Relaxed point defects in Ca7Ba6 (C2/m)

Each is one defect in a periodic cell, named by the atoms that it adds and removes. Nearby atoms may have rearranged, and its site needn't be the most stable one. Unless it was free, the lattice is the bulk crystal's, which may come from another functional.

One Ba vacancy (Ba23Ca28, net moment 1.1 μB), relaxed in r2SCAN:
51
Lattice="0 13.4791 0 14.1685 0 0.0162 19.6633 13.4791 -14.5565" pbc="T T T"
Ca 26.672 16.888 -14.519
Ca 26.672 23.549 -14.519
Ca 23.715 20.219 -13.579
Ca 23.484 13.479 -13.524
Ca 30.387 16.836 -13.438
Ca 30.387 23.602 -13.438
Ba 27.691 13.479 -12.466
Ba 20.284 16.53 -12.543
Ba 20.284 23.907 -12.543
Ba 27.625 20.219 -12.415
Ca 17.508 13.479 -11.377
Ba 17.491 20.219 -11.373
Ba 24.354 16.823 -11.278
Ba 24.354 23.614 -11.278
Ca 21.465 20.219 -10.435
Ca 14.169 10.096 -10.234
Ca 14.169 16.862 -10.234
Ca 21.403 13.479 -10.007
Ca 17.84 10.246 -9.119
Ca 17.84 16.712 -9.119
Ca 25.068 20.219 -9.071
Ca 25.153 13.479 -9.018
Ba 14.939 13.479 -7.993
Ba 21.84 10.035 -7.854
Ba 21.84 16.923 -7.854
Ba 14.893 20.219 -7.907
Ba 19.054 6.74 -6.901
Ba 11.877 10.068 -6.816
Ba 11.877 16.89 -6.816
Ba 18.902 13.479 -6.744
Ca 8.779 13.479 -5.886
Ca 8.972 6.74 -5.705
Ca 15.931 10.15 -5.701
Ca 15.931 16.809 -5.701
Ca 12.394 13.479 -4.66
Ca 12.585 6.74 -4.443
Ca 19.562 10.087 -4.366
Ca 19.562 16.871 -4.366
Ba 16.61 6.74 -3.429
Ba 9.44 3.285 -3.246
Ba 9.44 10.194 -3.246
Ba 16.244 13.479 -3.051
Ba 6.593 6.74 -2.287
Ba 13.499 3.389 -2.249
Ba 13.499 10.09 -2.249
Ba 6.517 13.479 -2.219
Ca 3.41 3.484 -1.085
Ca 10.688 6.74 -1.092
Ca 3.41 9.995 -1.085
Ca 11.025 13.479 -0.96
Ca 0.343 6.74 -0.018

One Ca vacancy (Ba24Ca27, net moment 0.6 μB), relaxed in r2SCAN:
51
Lattice="0 13.4791 0 14.1685 0 0.0162 19.6633 13.4791 -14.5565" pbc="T T T"
Ca 23.139 13.48 -13.59
Ca 30.459 16.946 -13.543
Ca 23.376 20.219 -13.506
Ca 30.459 23.492 -13.543
Ba 27.483 13.48 -12.457
Ba 20.412 16.778 -12.471
Ba 20.412 23.661 -12.471
Ba 27.428 20.219 -12.377
Ba 17.638 13.48 -11.629
Ba 24.475 16.793 -11.336
Ba 17.344 20.219 -11.29
Ba 24.475 23.645 -11.336
Ca 14.302 10.102 -10.277
Ca 14.302 16.857 -10.277
Ca 21.318 20.219 -10.271
Ca 21.501 13.48 -9.944
Ca 17.95 10.198 -9.036
Ca 17.95 16.761 -9.036
Ca 24.934 20.219 -8.974
Ca 25.155 13.48 -8.849
Ba 14.997 13.48 -8.039
Ba 21.96 10.051 -7.841
Ba 21.96 16.908 -7.841
Ba 14.83 20.219 -7.842
Ba 18.999 6.74 -6.793
Ba 11.983 10.036 -6.82
Ba 11.983 16.923 -6.82
Ba 18.932 13.48 -6.673
Ca 8.741 13.48 -5.755
Ca 15.98 10.174 -5.668
Ca 15.98 16.785 -5.668
Ca 8.846 6.74 -5.615
Ca 12.414 13.48 -4.746
Ca 12.484 6.74 -4.352
Ca 19.616 10.081 -4.394
Ca 19.616 16.878 -4.394
Ba 9.463 3.326 -3.352
Ba 9.463 10.155 -3.352
Ba 16.491 6.74 -3.321
Ba 16.263 13.48 -3.126
Ba 13.534 3.273 -2.182
Ba 6.367 6.74 -2.225
Ba 13.534 10.207 -2.182
Ba 6.374 13.48 -2.214
Ca 3.489 3.456 -1.134
Ca 10.375 6.74 -1.116
Ca 3.489 10.024 -1.134
Ca 10.65 13.48 -1.135
Ca 7.164 3.408 -0.068
Ca 7.164 10.072 -0.068
Ca 14.121 6.74 -0.027
